Relaxed structures from a DFT study of the ligand transfer F* + AlCl(CH3)2 → Cl* + AlF(CH3)2, which hands Cl to a top Ga atom (originally bonded to 3 F and 2 O) on fluorinated β-Ga2O3(010), with 11.6 F per nm²

They can include metastable forms and reference structures, such as a clean host or a free molecule. Learned potentials proposed many of the starting structures, and made any amorphous part.

A slab (F32Ga48O56), relaxed in r2SCAN+rVV10 with the first 48 atoms held:
136
Lattice="11.595 0 0 -2.9132 11.8541 0 0 0 27.5" pbc="T T F"
F 0.421 1.846 6.002
F 6.207 1.847 6.006
F 2.45 10.017 6.001
F 8.243 10.016 6
F 1.438 5.93 6.186
F 7.235 5.929 6.186
F 4.337 5.929 6.371
F 10.134 5.93 6.371
Ga 0.072 5.023 7.224
Ga 5.868 5.022 7.224
Ga 2.802 6.839 7.224
Ga 8.6 6.838 7.224
F 1.545 0.019 7.572
F 7.342 0.02 7.572
Ga 1.18 1.976 7.566
Ga 6.975 1.976 7.567
O 1.456 3.825 7.609
F 4.438 3.794 7.647
O 7.253 3.825 7.608
F 10.237 3.793 7.646
O 1.418 8.035 7.608
O 7.216 8.034 7.609
F -1.565 8.067 7.646
F 4.232 8.066 7.645
Ga 1.692 9.885 7.566
Ga 7.489 9.884 7.566
F 1.327 11.842 7.574
F 7.126 11.844 7.573
O 0.003 5.939 8.832
O 2.871 5.923 8.832
O 5.801 5.938 8.832
O 8.669 5.922 8.832
O 2.711 2.022 8.922
O 8.508 2.022 8.923
Ga 2.882 4.02 8.894
Ga 8.68 4.019 8.893
Ga -0.009 7.841 8.893
Ga 5.79 7.84 8.894
O 0.161 9.838 8.921
O 5.959 9.839 8.92
Ga 4.268 1.071 9.055
Ga 10.066 1.071 9.054
O 0.104 1.823 9.086
O 5.9 1.823 9.087
O 2.77 10.037 9.085
O 8.567 10.038 9.085
Ga -1.396 10.79 9.053
Ga 4.402 10.79 9.053
Ga -0.033 4.851 10.323
Ga 5.764 4.851 10.323
Ga 2.907 7.01 10.324
Ga 8.704 7.009 10.323
O 4.158 3.972 10.374
O 9.957 3.971 10.374
O -1.285 7.89 10.373
O 4.512 7.89 10.373
O 1.539 3.849 10.471
O 7.337 3.849 10.471
O 1.335 8.012 10.47
O 7.132 8.012 10.47
O 4.265 0.061 10.589
O 10.063 0.061 10.589
Ga 1.342 1.857 10.561
Ga 7.139 1.857 10.562
Ga 1.532 10.003 10.562
Ga 7.33 10.003 10.562
O -1.391 11.799 10.588
O 4.406 11.799 10.588
Ga 2.988 4.076 11.892
Ga 8.787 4.076 11.892
O 0.066 5.872 11.865
O 5.864 5.872 11.866
O 2.808 5.989 11.866
O 8.605 5.989 11.866
Ga -0.115 7.785 11.891
Ga 5.683 7.785 11.892
O 2.792 2.085 11.983
O 8.589 2.085 11.984
O 0.083 9.775 11.983
O 5.88 9.775 11.983
Ga 4.364 1.082 12.132
Ga 10.161 1.083 12.131
O 0.172 1.962 12.08
O 5.969 1.962 12.08
O 2.703 9.898 12.08
O 8.5 9.898 12.08
Ga -1.489 10.778 12.131
Ga 4.308 10.778 12.131
O 4.227 4.113 13.367
O 10.024 4.113 13.367
Ga 0.062 4.863 13.401
Ga 5.859 4.863 13.401
Ga 2.813 6.997 13.402
Ga 8.611 6.998 13.401
O -1.352 7.748 13.368
O 4.445 7.748 13.368
O 1.618 3.91 13.533
O 7.415 3.91 13.534
O 1.258 7.951 13.535
O 7.055 7.951 13.534
O 1.46 0.012 13.623
O 7.257 0.011 13.622
Ga 1.448 1.914 13.561
Ga 7.246 1.913 13.56
Ga 1.426 9.947 13.561
Ga 7.224 9.947 13.561
O 1.415 11.849 13.623
O 7.212 11.849 13.623
F -0.108 2.14 14.808
O 2.876 2.108 14.845
F 5.688 2.139 14.808
O 8.673 2.107 14.844
F 2.984 9.721 14.808
F 8.781 9.721 14.809
O -0.001 9.753 14.845
O 5.797 9.753 14.845
Ga 3.151 3.955 14.885
Ga 8.947 3.956 14.885
F 0.09 5.947 14.88
F 2.785 5.913 14.881
F 5.888 5.947 14.88
F 8.582 5.913 14.88
Ga -0.275 7.905 14.885
Ga 5.523 7.905 14.885
Ga 4.26 0.911 15.23
Ga 10.057 0.911 15.23
Ga -1.385 10.95 15.23
Ga 4.413 10.95 15.23
F 5.793 0.003 16.083
F 11.59 0.004 16.082
F 2.894 0.003 16.268
F 8.692 0.002 16.268
F 3.914 4.087 16.448
F 9.709 4.088 16.448
F -1.035 7.772 16.449
F 4.762 7.773 16.449

A slab (AlC2ClF32Ga48H6O56), relaxed in r2SCAN+rVV10 with the first 48 atoms held:
146
Lattice="11.595 0 0 -2.9132 11.8541 0 0 0 27.5" pbc="T T F"
F 0.421 1.846 6.002
F 6.207 1.847 6.006
F 2.45 10.017 6.001
F 8.243 10.016 6
F 1.438 5.93 6.186
F 7.235 5.929 6.186
F 4.337 5.929 6.371
F 10.134 5.93 6.371
Ga 0.072 5.023 7.224
Ga 5.868 5.022 7.224
Ga 2.802 6.839 7.224
Ga 8.6 6.838 7.224
F 1.545 0.019 7.572
F 7.342 0.02 7.572
Ga 1.18 1.976 7.566
Ga 6.975 1.976 7.567
O 1.456 3.825 7.609
F 4.438 3.794 7.647
O 7.253 3.825 7.608
F 10.237 3.793 7.646
O 1.418 8.035 7.608
O 7.216 8.034 7.609
F -1.565 8.067 7.646
F 4.232 8.066 7.645
Ga 1.692 9.885 7.566
Ga 7.489 9.884 7.566
F 1.327 11.842 7.574
F 7.126 11.844 7.573
O 0.003 5.939 8.832
O 2.871 5.923 8.832
O 5.801 5.938 8.832
O 8.669 5.922 8.832
O 2.711 2.022 8.922
O 8.508 2.022 8.923
Ga 2.882 4.02 8.894
Ga 8.68 4.019 8.893
Ga -0.009 7.841 8.893
Ga 5.79 7.84 8.894
O 0.161 9.838 8.921
O 5.959 9.839 8.92
Ga 4.268 1.071 9.055
Ga 10.066 1.071 9.054
O 0.104 1.823 9.086
O 5.9 1.823 9.087
O 2.77 10.037 9.085
O 8.567 10.038 9.085
Ga -1.396 10.79 9.053
Ga 4.402 10.79 9.053
Ga 5.769 4.834 10.301
Ga -0.04 4.855 10.329
Ga 2.907 7.021 10.314
Ga 8.711 7.008 10.325
O 4.16 3.962 10.362
O 9.954 3.972 10.38
O -1.279 7.892 10.378
O 4.51 7.903 10.372
O 1.538 3.848 10.466
O 7.335 3.838 10.468
O 1.34 8.025 10.474
O 7.135 8.011 10.466
O 4.264 0.081 10.617
O 10.069 0.055 10.585
Ga 1.342 1.854 10.562
Ga 7.136 1.852 10.565
Ga 1.529 10.023 10.572
Ga 7.333 10 10.559
O -1.391 11.801 10.584
O 4.416 11.796 10.583
O 5.856 5.872 11.829
Ga 2.977 4.077 11.857
Ga 8.787 4.065 11.911
O 0.065 5.876 11.869
O 2.814 5.994 11.855
O 8.6 5.983 11.861
Ga -0.102 7.797 11.898
Ga 5.69 7.78 11.88
O 2.795 2.083 12.012
O 8.599 2.071 11.977
O 0.088 9.792 11.996
O 5.886 9.765 11.987
Ga 10.169 1.074 12.127
O 5.976 1.941 12.09
O 0.175 1.964 12.077
O 2.689 9.946 12.099
O 8.508 9.89 12.075
Ga -1.488 10.781 12.125
Ga 4.318 10.78 12.126
Ga 4.368 1.066 12.206
O 4.228 4.11 13.333
Ga 5.875 4.833 13.331
O 9.989 4.128 13.401
Ga 0.018 4.871 13.412
Ga 2.809 7.028 13.372
Ga 8.623 6.972 13.403
O -1.348 7.736 13.37
O 4.46 7.729 13.369
O 1.595 3.932 13.498
O 7.423 3.897 13.487
O 7.068 7.931 13.527
O 1.26 7.965 13.52
O 1.471 0.014 13.615
Ga 1.455 1.912 13.563
Ga 7.271 1.897 13.558
Ga 7.235 9.938 13.554
Ga 1.439 9.996 13.609
O 7.23 11.838 13.615
O 4.394 11.852 13.615
O 4.325 0.055 13.768
F -0.077 2.126 14.787
F 5.721 2.142 14.792
Ga 3.091 3.999 14.777
F 5.891 5.902 14.822
F 3.013 9.664 14.769
F 8.783 9.701 14.803
O 8.69 2.105 14.852
O 2.845 2.19 14.921
F 2.786 5.913 14.867
F 8.591 5.918 14.911
F 0.142 5.968 14.879
Ga -0.27 7.903 14.883
Ga 5.562 7.875 14.867
O 0.001 9.741 14.853
O 5.826 9.718 14.859
Ga 8.926 3.955 14.979
Ga 10.084 0.913 15.22
Ga -1.398 10.936 15.215
Ga 4.469 10.927 15.221
Ga 4.262 0.998 15.435
H 6.866 3.838 15.842
F 3.068 11.75 16.1
F 8.671 11.846 16.075
F 10.092 4.059 16.295
F 4.062 4.365 16.339
F -0.139 11.836 16.271
F 5.871 11.838 16.265
F -1.032 7.75 16.449
F 4.944 7.625 16.487
C 7.044 4.059 16.899
H 7.462 5.056 17.036
H 7.696 3.306 17.343
Cl 4.541 1.774 17.639
Al 5.224 3.952 17.646
H 4.771 5.852 19.238
C 4.669 4.765 19.304
H 3.628 4.545 19.549
H 5.283 4.432 20.145

A slab (AlC2ClF32Ga48H6O56), relaxed in r2SCAN+rVV10 with the first 48 atoms held:
146
Lattice="11.595 0 0 -2.9132 11.8541 0 0 0 27.5" pbc="T T F"
F 0.421 1.846 6.002
F 6.207 1.847 6.006
F 2.45 10.017 6.001
F 8.243 10.016 6
F 1.438 5.93 6.186
F 7.235 5.929 6.186
F 4.337 5.929 6.371
F 10.134 5.93 6.371
Ga 0.072 5.023 7.224
Ga 5.868 5.022 7.224
Ga 2.802 6.839 7.224
Ga 8.6 6.838 7.224
F 1.545 0.019 7.572
F 7.342 0.02 7.572
Ga 1.18 1.976 7.566
Ga 6.975 1.976 7.567
O 1.456 3.825 7.609
F 4.438 3.794 7.647
O 7.253 3.825 7.608
F 10.237 3.793 7.646
O 1.418 8.035 7.608
O 7.216 8.034 7.609
F -1.565 8.067 7.646
F 4.232 8.066 7.645
Ga 1.692 9.885 7.566
Ga 7.489 9.884 7.566
F 1.327 11.842 7.574
F 7.126 11.844 7.573
O 0.003 5.939 8.832
O 2.871 5.923 8.832
O 5.801 5.938 8.832
O 8.669 5.922 8.832
O 2.711 2.022 8.922
O 8.508 2.022 8.923
Ga 2.882 4.02 8.894
Ga 8.68 4.019 8.893
Ga -0.009 7.841 8.893
Ga 5.79 7.84 8.894
O 0.161 9.838 8.921
O 5.959 9.839 8.92
Ga 4.268 1.071 9.055
Ga 10.066 1.071 9.054
O 0.104 1.823 9.086
O 5.9 1.823 9.087
O 2.77 10.037 9.085
O 8.567 10.038 9.085
Ga -1.396 10.79 9.053
Ga 4.402 10.79 9.053
Ga -0.036 4.847 10.317
Ga 5.768 4.844 10.315
Ga 2.906 7.019 10.313
Ga 8.713 7.01 10.322
O 4.161 3.966 10.371
O 9.956 3.968 10.373
O -1.282 7.9 10.374
O 4.514 7.892 10.373
O 1.541 3.847 10.468
O 7.334 3.841 10.469
O 1.34 8.027 10.471
O 7.134 8.005 10.466
O 4.264 0.083 10.618
O 10.066 0.057 10.586
Ga 7.13 1.85 10.569
Ga 1.343 1.856 10.562
Ga 1.529 10.025 10.57
Ga 7.329 10 10.558
O -1.393 11.802 10.583
O 4.412 11.795 10.585
O 0.065 5.889 11.843
Ga 2.988 4.078 11.873
Ga 8.777 4.066 11.889
O 5.858 5.857 11.861
O 2.813 5.993 11.853
O 8.605 5.981 11.857
Ga -0.105 7.808 11.894
Ga 5.697 7.773 11.883
O 2.794 2.088 12.007
O 8.59 2.079 11.98
O 0.084 9.795 11.991
O 5.886 9.765 11.981
Ga 10.16 1.077 12.129
O 0.171 1.961 12.076
O 5.968 1.951 12.092
O 2.686 9.94 12.096
O 8.504 9.882 12.073
Ga -1.495 10.779 12.121
Ga 4.316 10.774 12.127
Ga 4.363 1.068 12.209
O 4.21 4.126 13.391
O 10.018 4.118 13.362
Ga 5.863 4.84 13.389
Ga 0.033 4.897 13.377
Ga 2.812 7.046 13.359
Ga 8.616 6.979 13.397
O -1.346 7.723 13.371
O 4.464 7.737 13.357
O 1.583 3.933 13.492
O 7.423 3.905 13.522
O 7.058 7.925 13.526
O 1.248 7.96 13.511
O 1.456 0.007 13.611
Ga 1.443 1.902 13.56
Ga 7.248 1.89 13.571
Ga 7.229 9.936 13.552
Ga 1.435 10 13.608
O 4.387 11.845 13.616
O 7.225 11.838 13.614
O 4.324 0.055 13.766
F -0.103 2.141 14.794
F 5.734 2.148 14.794
O 8.685 2.102 14.841
Ga 3.018 4.007 14.804
F 2.788 5.949 14.842
O -0.004 9.74 14.844
F 3.006 9.654 14.754
F 8.78 9.689 14.798
O 2.84 2.173 14.883
Ga 8.95 3.945 14.883
F 0.114 5.936 14.884
F 5.87 5.901 14.889
F 8.574 5.905 14.885
Ga -0.263 7.9 14.881
Ga 5.539 7.877 14.876
O 5.828 9.718 14.855
Ga 10.068 0.901 15.227
Ga -1.406 10.928 15.211
Ga 4.459 10.915 15.225
Ga 4.253 1.004 15.435
F 3.056 11.732 16.096
F 8.651 11.835 16.064
F -0.168 11.837 16.269
F 5.854 11.833 16.264
F 9.708 4.1 16.448
F 4.793 7.706 16.446
F -0.99 7.737 16.459
F 3.372 4.326 16.592
H 1.163 1.952 17.174
Cl 4.617 1.806 17.574
H 0.513 3.495 17.731
C 1.238 2.706 17.959
Al 3.039 3.401 18.128
H 0.907 2.236 18.889
H 4.773 4.871 19.28
C 3.837 4.395 19.582
H 3.168 5.185 19.933
H 4.057 3.758 20.442

A slab (AlC2ClF32Ga48H6O56), relaxed in r2SCAN+rVV10 with the first 48 atoms held:
146
Lattice="11.595 0 0 -2.9132 11.8541 0 0 0 27.5" pbc="T T F"
F 0.421 1.846 6.002
F 6.207 1.847 6.006
F 2.45 10.017 6.001
F 8.243 10.016 6
F 1.438 5.93 6.186
F 7.235 5.929 6.186
F 4.337 5.929 6.371
F 10.134 5.93 6.371
Ga 0.072 5.023 7.224
Ga 5.868 5.022 7.224
Ga 2.802 6.839 7.224
Ga 8.6 6.838 7.224
F 1.545 0.019 7.572
F 7.342 0.02 7.572
Ga 1.18 1.976 7.566
Ga 6.975 1.976 7.567
O 1.456 3.825 7.609
F 4.438 3.794 7.647
O 7.253 3.825 7.608
F 10.237 3.793 7.646
O 1.418 8.035 7.608
O 7.216 8.034 7.609
F -1.565 8.067 7.646
F 4.232 8.066 7.645
Ga 1.692 9.885 7.566
Ga 7.489 9.884 7.566
F 1.327 11.842 7.574
F 7.126 11.844 7.573
O 0.003 5.939 8.832
O 2.871 5.923 8.832
O 5.801 5.938 8.832
O 8.669 5.922 8.832
O 2.711 2.022 8.922
O 8.508 2.022 8.923
Ga 2.882 4.02 8.894
Ga 8.68 4.019 8.893
Ga -0.009 7.841 8.893
Ga 5.79 7.84 8.894
O 0.161 9.838 8.921
O 5.959 9.839 8.92
Ga 4.268 1.071 9.055
Ga 10.066 1.071 9.054
O 0.104 1.823 9.086
O 5.9 1.823 9.087
O 2.77 10.037 9.085
O 8.567 10.038 9.085
Ga -1.396 10.79 9.053
Ga 4.402 10.79 9.053
Ga -0.042 4.85 10.321
Ga 5.761 4.843 10.316
Ga 2.91 7.016 10.319
Ga 8.712 7.015 10.316
O 4.153 3.968 10.376
O 9.954 3.958 10.371
O -1.281 7.902 10.37
O 4.515 7.896 10.376
O 7.325 3.83 10.473
O 1.538 3.856 10.465
O 1.347 8.033 10.477
O 7.131 8.007 10.462
Ga 7.323 9.996 10.549
O 10.064 0.049 10.576
O 4.261 0.079 10.611
Ga 7.136 1.839 10.57
Ga 1.345 1.865 10.553
Ga 1.541 10.023 10.576
O -1.393 11.809 10.576
O 4.411 11.78 10.608
O 0.07 5.896 11.844
O 8.609 5.965 11.835
Ga 2.971 4.09 11.888
Ga 8.773 4.051 11.888
O 5.845 5.856 11.863
O 2.819 6.008 11.869
Ga -0.102 7.81 11.887
Ga 5.693 7.771 11.889
O 2.781 2.088 11.994
O 8.584 2.062 11.985
O 0.088 9.796 11.987
O 5.885 9.773 11.994
O 8.518 9.876 12.05
Ga 10.159 1.072 12.11
O 5.986 1.894 12.105
O 0.153 1.982 12.055
O 2.687 9.964 12.124
Ga -1.488 10.788 12.11
Ga 4.349 1.077 12.185
Ga 4.32 10.791 12.182
O 4.209 4.095 13.366
O 10.018 4.135 13.36
Ga 5.853 4.814 13.378
Ga 0.045 4.904 13.384
Ga 2.817 7.035 13.393
Ga 8.633 6.954 13.373
O -1.342 7.728 13.353
O 4.452 7.782 13.378
Ga 1.41 1.937 13.53
O 7.417 3.892 13.514
O 1.6 3.957 13.489
O 7.07 7.888 13.469
O 1.269 7.986 13.547
Ga 7.263 9.916 13.518
O 1.423 0.025 13.591
Ga 7.237 1.866 13.602
Ga 1.418 10.004 13.606
O 7.22 11.832 13.589
O 4.271 0.061 13.742
O 4.383 11.798 13.75
F 5.69 2.089 14.764
O 8.681 2.115 14.833
F -0.117 2.178 14.784
F 8.777 9.664 14.776
O -0.037 9.762 14.83
O 2.736 2.189 14.876
Ga 3.099 4.017 14.869
Ga 8.944 3.957 14.876
F 2.78 5.95 14.88
F 5.898 5.89 14.871
F 8.572 5.908 14.878
F 0.101 5.961 14.883
Ga 5.592 7.817 14.865
Ga -0.282 7.915 14.88
O 5.967 9.643 14.877
F 2.924 9.9 14.886
Ga 10.087 0.934 15.181
Ga -1.462 10.93 15.185
Ga 4.062 1.027 15.338
Ga 4.63 10.787 15.311
F 8.631 11.844 16.036
F 2.617 0.016 16.274
F 8.856 0.02 16.25
F 3.917 4.099 16.412
F 9.709 4.095 16.439
F 4.751 7.715 16.395
F -1.114 7.764 16.407
H 0.906 9.548 17.026
F 4.08 10.47 17.059
Cl 5.153 0.932 17.281
H 1.897 8.362 17.875
C 1.434 9.352 17.959
Al 2.798 10.675 18.285
H 0.681 9.292 18.747
H 7.333 0.175 19.706
C 3.616 11.318 19.914
H 4.053 10.493 20.485
H 2.899 11.817 20.57

A slab (ClF31Ga48O56), relaxed in r2SCAN+rVV10 with the first 48 atoms held:
136
Lattice="11.595 0 0 -2.9132 11.8541 0 0 0 27.5" pbc="T T F"
F 0.421 1.846 6.002
F 6.207 1.847 6.006
F 2.45 10.017 6.001
F 8.243 10.016 6
F 1.438 5.93 6.186
F 7.235 5.929 6.186
F 4.337 5.929 6.371
F 10.134 5.93 6.371
Ga 0.072 5.023 7.224
Ga 5.868 5.022 7.224
Ga 2.802 6.839 7.224
Ga 8.6 6.838 7.224
F 1.545 0.019 7.572
F 7.342 0.02 7.572
Ga 1.18 1.976 7.566
Ga 6.975 1.976 7.567
O 1.456 3.825 7.609
F 4.438 3.794 7.647
O 7.253 3.825 7.608
F 10.237 3.793 7.646
O 1.418 8.035 7.608
O 7.216 8.034 7.609
F -1.565 8.067 7.646
F 4.232 8.066 7.645
Ga 1.692 9.885 7.566
Ga 7.489 9.884 7.566
F 1.327 11.842 7.574
F 7.126 11.844 7.573
O 0.003 5.939 8.832
O 2.871 5.923 8.832
O 5.801 5.938 8.832
O 8.669 5.922 8.832
O 2.711 2.022 8.922
O 8.508 2.022 8.923
Ga 2.882 4.02 8.894
Ga 8.68 4.019 8.893
Ga -0.009 7.841 8.893
Ga 5.79 7.84 8.894
O 0.161 9.838 8.921
O 5.959 9.839 8.92
Ga 4.268 1.071 9.055
Ga 10.066 1.071 9.054
O 0.104 1.823 9.086
O 5.9 1.823 9.087
O 2.77 10.037 9.085
O 8.567 10.038 9.085
Ga -1.396 10.79 9.053
Ga 4.402 10.79 9.053
Ga -0.033 4.852 10.324
Ga 5.764 4.85 10.324
Ga 2.907 7.01 10.323
Ga 8.705 7.009 10.323
O 4.158 3.973 10.379
O 9.957 3.972 10.374
O -1.285 7.89 10.374
O 4.513 7.89 10.373
O 7.337 3.849 10.471
O 1.539 3.85 10.472
O 1.335 8.012 10.47
O 7.132 8.011 10.47
O 4.265 0.061 10.59
O 10.062 0.061 10.588
Ga 1.344 1.859 10.559
Ga 7.139 1.858 10.561
Ga 1.532 10.003 10.561
Ga 7.329 10.003 10.561
O -1.391 11.8 10.587
O 4.406 11.799 10.588
Ga 2.989 4.077 11.901
Ga 8.787 4.077 11.892
O 0.066 5.872 11.868
O 5.861 5.869 11.868
O 2.809 5.989 11.865
O 8.604 5.989 11.866
Ga -0.114 7.785 11.892
Ga 5.684 7.783 11.891
O 2.792 2.087 11.978
O 8.589 2.086 11.983
O 0.083 9.776 11.982
O 5.881 9.775 11.982
Ga 4.363 1.082 12.134
Ga 10.161 1.082 12.13
O 0.171 1.964 12.077
O 5.968 1.964 12.08
O 2.704 9.895 12.079
O 8.5 9.897 12.078
Ga -1.49 10.776 12.128
Ga 4.308 10.776 12.129
O 4.218 4.122 13.391
O 10.025 4.114 13.368
Ga 0.062 4.864 13.404
Ga 5.856 4.86 13.403
Ga 2.812 7.004 13.395
Ga 8.611 6.998 13.401
O -1.354 7.751 13.367
O 4.447 7.75 13.367
O 1.617 3.911 13.543
O 7.414 3.91 13.535
O 1.255 7.953 13.531
O 7.055 7.952 13.533
O 1.457 0.009 13.618
O 7.26 0.01 13.62
Ga 1.446 1.912 13.553
Ga 7.249 1.912 13.557
Ga 1.426 9.947 13.56
Ga 7.225 9.947 13.56
O 1.418 11.846 13.624
O 7.212 11.849 13.621
F -0.109 2.138 14.807
O 2.881 2.097 14.814
F 5.698 2.132 14.801
O 8.675 2.107 14.842
F 2.984 9.72 14.809
F 8.781 9.722 14.807
O 0 9.755 14.846
O 5.797 9.754 14.846
Ga 3.142 3.95 14.916
Ga 8.946 3.956 14.884
F 2.776 5.927 14.875
F 8.585 5.915 14.881
F 0.084 5.95 14.882
F 5.898 5.951 14.878
Ga -0.278 7.907 14.885
Ga 5.524 7.907 14.883
Ga 4.263 0.91 15.233
Ga 10.058 0.911 15.229
Ga -1.384 10.952 15.228
Ga 4.413 10.95 15.229
F 5.797 0.002 16.085
F 11.592 0.003 16.082
F 2.894 0.009 16.268
F 8.694 0.004 16.267
F -1.039 7.777 16.449
F 4.77 7.761 16.45
F 9.694 4.088 16.454
Cl 3.952 4.066 16.889
